Relaxed structures: F-43m CdTe(111)A on P63/m LaBr3(10-10)

4 cells of CdTe(111)A on 2 of LaBr3(10-10), with [1-10] along [0001]; the film is strained by −0.3% and −2.2% in the plane and +1.2% along its normal. The learned potential PET-MAD placed the film on the substrate, for up to three pairs of terminations. DFT then relaxed up to 6 Å on each side of the interface, with the rest of the substrate held and the rest of the film rigid, and the same atoms of each slab alone.

The interface (36 Br, 24 Cd, 12 La and 24 Te atoms), relaxed in r2SCAN+rVV10:
96
Lattice="-9.0303 0 0 -4.5152 -7.973 0 0 0 56" pbc="T T F"
Br -7.9 -3.038 6.746
Br -3.385 -3.038 6.746
Br -12.415 -6.148 8.213
Br -7.9 -6.148 8.213
La -10.155 -3.969 8.528
La -5.64 -3.969 8.528
Br -5.64 -0.893 8.822
Br -1.125 -0.893 8.822
Br -7.902 -3.158 10.484
Br -3.386 -3.158 10.484
La -7.902 -0.027 10.762
La -3.387 -0.027 10.762
Br -10.161 -5.908 11.002
Br -5.645 -5.908 11.002
Br -5.644 -1.261 12.47
Br -1.129 -1.261 12.47
Br -12.417 -6.712 13.661
Br -7.902 -6.712 13.661
Br -7.902 -2.108 15.128
Br -3.386 -2.108 15.128
La -5.644 0 15.367
La -1.129 0 15.367
Br -10.159 -4.833 15.723
Br -5.644 -4.833 15.723
Br -12.417 -7.126 17.312
Br -7.902 -7.126 17.312
La -7.902 -3.987 17.669
La -3.386 -3.987 17.669
Br -5.644 -1.878 17.908
Br -1.129 -1.878 17.908
Br -10.159 -5.248 19.375
Br -5.644 -5.248 19.375
Br -7.902 -2.725 20.566
Br -3.386 -2.725 20.566
Br -12.417 -6.07 22.03
Br -7.903 -6.068 22.036
La -10.161 -3.962 22.28
La -5.644 -3.963 22.28
Br -5.642 -0.817 22.517
Br -1.132 -0.816 22.517
Br -7.903 -3.116 24.207
Br -3.387 -3.11 24.206
La -7.903 -7.972 24.481
La -7.902 -0.013 24.468
Br -10.169 -5.836 24.88
Br -5.636 -5.835 24.88
Br -5.643 -1.104 26.165
Br -1.133 -1.101 26.165
Cd -3.417 -4.645 29.24
Cd -5.477 -1.058 29.211
Cd -1.291 -1.027 29.209
Te -12.415 -7.511 29.287
Te -7.909 -7.255 29.266
Te -5.993 -3.753 29.281
Te -9.884 -3.727 29.278
Cd -12.421 -7.526 32.135
Cd -7.91 -7.518 32.085
Cd -10.153 -3.567 32.087
Cd -5.69 -3.573 32.088
Te -10.166 -6.189 33.125
Te -5.657 -6.195 33.124
Te -7.922 -2.192 33.116
Te -3.409 -2.208 33.069
Cd -10.165 -6.168 35.924
Cd -5.65 -6.168 35.924
Cd -7.907 -2.182 35.924
Cd -3.392 -2.182 35.924
Te -7.908 -4.82 36.914
Te -3.393 -4.82 36.914
Te -5.65 -0.834 36.914
Te -1.135 -0.834 36.914
Cd -7.907 -4.839 39.736
Cd -3.392 -4.839 39.736
Cd -5.65 -0.853 39.736
Cd -1.135 -0.853 39.736
Te -12.423 -7.478 40.726
Te -7.908 -7.478 40.726
Te -10.166 -3.491 40.726
Te -5.65 -3.491 40.726
Cd -12.423 -7.497 43.549
Cd -7.907 -7.497 43.549
Cd -10.165 -3.511 43.549
Cd -5.65 -3.511 43.549
Te -10.166 -6.149 44.538
Te -5.65 -6.149 44.538
Te -7.908 -2.162 44.538
Te -3.393 -2.162 44.538
Cd -10.323 -6.208 47.325
Cd -8.085 -2.04 47.347
Cd -5.671 -6.267 47.365
Cd -3.231 -2.033 47.367
Te -8.014 -4.803 48.357
Te -3.421 -4.725 48.496
Te -5.645 -0.835 48.491
Te -1.131 -0.76 48.647
Cd -5.783 -3.496 49.238

The strained slab of F-43m CdTe(111)A alone (24 Cd and 24 Te atoms), relaxed in r2SCAN+rVV10:
48
Lattice="-9.0303 0 0 -4.5152 -7.973 0 0 0 33.6" pbc="T T F"
Te -12.415 -7.553 6.846
Te -7.908 -7.263 6.815
Cd -3.41 -4.692 6.819
Te -9.892 -3.721 6.823
Te -5.972 -3.747 6.826
Cd -5.46 -1.065 6.821
Cd -1.306 -1.036 6.82
Cd -7.913 -7.521 9.639
Cd -10.153 -3.569 9.644
Cd -5.685 -3.573 9.646
Cd -12.425 -7.542 9.693
Te -3.408 -2.21 10.629
Te -10.172 -6.193 10.678
Te -5.658 -6.199 10.678
Te -7.921 -2.204 10.678
Cd -10.183 -6.176 13.482
Cd -5.668 -6.176 13.482
Cd -7.925 -2.189 13.482
Cd -3.41 -2.189 13.482
Te -7.926 -4.828 14.472
Te -3.411 -4.828 14.472
Te -5.668 -0.841 14.472
Te -1.153 -0.841 14.472
Cd -7.925 -4.847 17.294
Cd -3.41 -4.847 17.294
Cd -5.668 -0.861 17.294
Cd -1.153 -0.861 17.294
Te -12.441 -7.486 18.284
Te -7.926 -7.486 18.284
Te -10.184 -3.499 18.284
Te -5.668 -3.499 18.284
Cd -12.441 -7.505 21.107
Cd -7.925 -7.505 21.107
Cd -10.183 -3.518 21.107
Cd -5.668 -3.518 21.107
Te -10.184 -6.157 22.096
Te -5.668 -6.157 22.096
Te -7.926 -2.17 22.096
Te -3.411 -2.17 22.096
Cd -5.689 -6.275 24.923
Cd -10.341 -6.216 24.883
Cd -8.103 -2.047 24.905
Cd -3.249 -2.04 24.924
Te -8.032 -4.811 25.915
Te -5.663 -0.843 26.049
Te -3.44 -4.733 26.055
Te -1.149 -0.768 26.205
Cd -5.801 -3.504 26.796

The interface (36 Br, 24 Cd, 12 La and 24 Te atoms), relaxed in r2SCAN+rVV10:
96
Lattice="-9.0303 0 0 -4.5152 -7.973 0 0 0 56" pbc="T T F"
Br -7.9 -3.038 6.641
Br -3.385 -3.038 6.641
Br -12.415 -6.148 8.108
Br -7.9 -6.148 8.108
La -10.155 -3.969 8.422
La -5.64 -3.969 8.422
Br -5.64 -0.893 8.717
Br -1.125 -0.893 8.717
Br -7.902 -3.158 10.378
Br -3.386 -3.158 10.378
La -7.902 -0.027 10.657
La -3.387 -0.027 10.657
Br -10.161 -5.908 10.896
Br -5.645 -5.908 10.896
Br -5.644 -1.261 12.364
Br -1.129 -1.261 12.364
Br -12.417 -6.712 13.555
Br -7.902 -6.712 13.555
Br -7.902 -2.108 15.022
Br -3.386 -2.108 15.022
La -5.644 0 15.261
La -1.129 0 15.261
Br -10.159 -4.833 15.618
Br -5.644 -4.833 15.618
Br -12.417 -7.126 17.207
Br -7.902 -7.126 17.207
La -7.902 -3.987 17.563
La -3.386 -3.987 17.563
Br -5.644 -1.878 17.802
Br -1.129 -1.878 17.802
Br -10.159 -5.248 19.269
Br -5.644 -5.248 19.269
Br -7.902 -2.725 20.46
Br -3.386 -2.725 20.46
Br -7.9 -6.103 21.803
Br -12.416 -6.082 21.983
La -10.132 -3.985 22.161
La -5.67 -3.985 22.162
Br -5.692 -0.853 22.47
Br -1.074 -0.853 22.469
Br -3.385 -3.191 24.109
Br -7.9 -3.053 24.148
La -3.382 -0.101 24.247
La -12.413 -7.877 24.541
Br -9.953 -5.869 24.664
Br -5.842 -5.869 24.668
Br -5.498 -1.108 26.246
Br -1.264 -1.107 26.246
Te -12.406 -6.09 27.266
Cd -10.333 -7.455 28.788
Cd -5.441 -7.452 28.792
Cd -3.382 -3.596 29.096
Te -3.369 -0.793 29.753
Cd -7.906 -3.472 29.992
Te -10.18 -4.914 30.229
Te -5.622 -4.904 30.215
Te -7.884 -0.794 30.245
Cd -3.381 -0.82 32.715
Cd -10.148 -4.805 33.021
Cd -5.64 -4.805 33.01
Cd -7.894 -0.821 33.036
Te -12.407 -6.158 33.934
Te -7.892 -6.158 33.934
Te -10.149 -2.171 33.934
Te -5.634 -2.171 33.934
Cd -12.406 -6.139 36.756
Cd -7.891 -6.139 36.756
Cd -10.149 -2.152 36.756
Cd -5.634 -2.152 36.756
Te -10.149 -7.487 37.746
Te -5.634 -7.487 37.746
Te -7.892 -3.5 37.746
Te -3.377 -3.5 37.746
Cd -10.149 -7.467 40.569
Cd -5.634 -7.467 40.569
Cd -7.891 -3.481 40.569
Cd -3.376 -3.481 40.569
Te -10.149 -4.829 41.558
Te -5.634 -4.829 41.558
Te -7.892 -0.842 41.558
Te -3.377 -0.842 41.558
Cd -10.149 -4.81 44.381
Cd -5.634 -4.81 44.381
Cd -7.891 -0.823 44.381
Cd -3.376 -0.823 44.381
Te -7.893 -6.163 45.309
Te -12.409 -6.154 45.383
Te -10.159 -2.181 45.385
Te -5.627 -2.182 45.384
Cd -12.412 -6.762 48.124
Cd -7.893 -6.197 48.119
Cd -9.683 -1.932 48.147
Cd -6.108 -1.932 48.144
Te -10.079 -7.502 49.385
Te -5.711 -7.506 49.383
Te -7.895 -3.633 49.367

The strained slab of F-43m CdTe(111)A alone (24 Cd and 24 Te atoms), relaxed in r2SCAN+rVV10:
48
Lattice="-9.0303 0 0 -4.5152 -7.973 0 0 0 35.84" pbc="T T F"
Te -12.401 -6.108 6.782
Cd -10.362 -7.297 8.512
Cd -5.407 -7.289 8.516
Cd -3.369 -3.731 8.518
Te -3.366 -0.807 9.213
Cd -7.899 -3.418 9.7
Te -10.188 -4.823 9.934
Te -5.594 -4.805 9.919
Te -7.882 -0.733 9.923
Cd -3.373 -0.827 12.287
Cd -10.139 -4.804 12.718
Cd -5.632 -4.804 12.705
Cd -7.886 -0.823 12.708
Te -12.399 -6.157 13.588
Te -7.884 -6.157 13.588
Te -10.141 -2.17 13.588
Te -5.626 -2.17 13.588
Cd -12.398 -6.138 16.41
Cd -7.883 -6.138 16.41
Cd -10.141 -2.151 16.41
Cd -5.626 -2.151 16.41
Te -10.141 -7.486 17.4
Te -5.626 -7.486 17.4
Te -7.884 -3.499 17.4
Te -3.369 -3.499 17.4
Cd -10.141 -7.467 20.222
Cd -5.626 -7.467 20.222
Cd -7.883 -3.48 20.222
Cd -3.368 -3.48 20.222
Te -10.141 -4.828 21.212
Te -5.626 -4.828 21.212
Te -7.884 -0.842 21.212
Te -3.369 -0.842 21.212
Cd -10.141 -4.809 24.035
Cd -5.626 -4.809 24.035
Cd -7.883 -0.822 24.035
Cd -3.368 -0.822 24.035
Te -12.401 -6.153 25.037
Te -7.885 -6.162 24.963
Te -10.151 -2.18 25.039
Te -5.619 -2.181 25.038
Cd -12.404 -6.761 27.778
Cd -7.885 -6.196 27.773
Cd -9.675 -1.931 27.801
Cd -6.1 -1.931 27.798
Te -10.071 -7.501 29.038
Te -5.703 -7.505 29.037
Te -7.887 -3.632 29.021
